Relaxed surfaces of HgCdO2 (C2/m)

Miller indices refer to the conventional cell with roughly a = 5.9 Å, b = 3.4 Å, c = 5.9 Å, beta = 91.0°. A slab's termination, or an adsorbate's site, needn't be the most stable one. Unless it was free, the lattice is the bulk crystal's, which may come from another functional.

A (11-1) slab (7 Cd, 7 Hg and 14 O atoms), relaxed in r2SCAN+rVV10:
28
Lattice="3.4171 0 0 1.6548 6.6222 0 0 0 31.059" pbc="T T F"
O 0.733 1.788 7.309
Hg 1.674 6.564 7.52
Cd 2.531 3.195 7.645
O 4.351 4.721 7.822
O 2.491 3.114 9.951
Hg 1.682 1.307 10.244
Cd 4.23 4.626 10.209
O 2.545 6.119 10.547
O 4.19 4.444 12.523
Hg 3.385 2.647 12.877
Cd 2.503 5.949 12.874
O 2.582 0.846 13.224
O 2.468 5.757 15.174
Cd 2.543 0.651 15.529
Hg 1.661 3.962 15.529
O 0.854 2.166 15.885
O 2.503 0.455 17.835
Cd 0.819 1.975 18.185
Hg 3.355 5.276 18.182
O 2.55 3.48 18.536
O 0.777 1.804 20.512
Hg 5.058 6.616 20.814
Cd 2.51 3.297 20.85
O 4.249 4.809 21.108
O 2.389 3.203 23.237
Cd 4.209 4.728 23.414
Hg 1.649 1.359 23.538
O 2.59 6.136 23.749

A (100) slab (6 Cd, 6 Hg and 12 O atoms), relaxed in r2SCAN+rVV10:
24
Lattice="3.4327 0 0 0 5.9309 0 0 0 31.053" pbc="T T F"
O 0 4.196 7.228
Hg 0 0.029 8.095
Cd 1.716 3.129 8.117
O 0 1.833 8.941
O 1.716 4.096 10.203
Cd 0 2.87 11.07
Hg 1.716 5.85 11.13
O 1.716 1.693 12.04
O 0 4.085 13.096
Cd 1.716 2.88 14.045
Hg 0 5.837 14.059
O 0 1.671 15
O 1.716 4.062 16.053
Cd 0 2.854 17.008
Hg 1.716 5.827 16.994
O 1.716 1.648 17.957
O 0 4.04 19.013
Hg 0 5.814 19.923
Cd 1.716 2.863 19.983
O 0 1.638 20.85
O 1.716 3.9 22.112
Cd 0 2.605 22.936
Hg 1.716 5.705 22.958
O 1.716 1.538 23.825

A (010) slab (7 Cd, 7 Hg and 14 O atoms), relaxed in r2SCAN+rVV10:
28
Lattice="5.9095 0 0 -0.044 5.9307 0 0 0 24.6782" pbc="T T F"
Hg 0 0 7.177
O 1.131 1.664 7.313
O 4.735 4.266 7.313
Cd 2.933 2.965 7.35
Cd -0.022 2.965 8.847
Hg 2.955 0 8.89
O 3.943 1.75 8.911
O 1.922 4.181 8.911
Hg 0 0 10.618
O 0.934 1.772 10.62
Cd 2.933 2.965 10.639
O 4.931 4.158 10.62
Hg 2.955 0 12.339
O 3.889 1.766 12.339
Cd -0.022 2.965 12.339
O 1.976 4.165 12.339
Cd 2.933 2.965 14.04
Hg 0 0 14.061
O 0.934 1.772 14.058
O 4.931 4.158 14.058
Hg 2.955 0 15.788
O 3.943 1.75 15.768
Cd -0.022 2.965 15.831
O 1.922 4.181 15.768
Cd 2.933 2.965 17.328
O 1.131 1.664 17.365
O 4.735 4.266 17.365
Hg 0 0 17.501
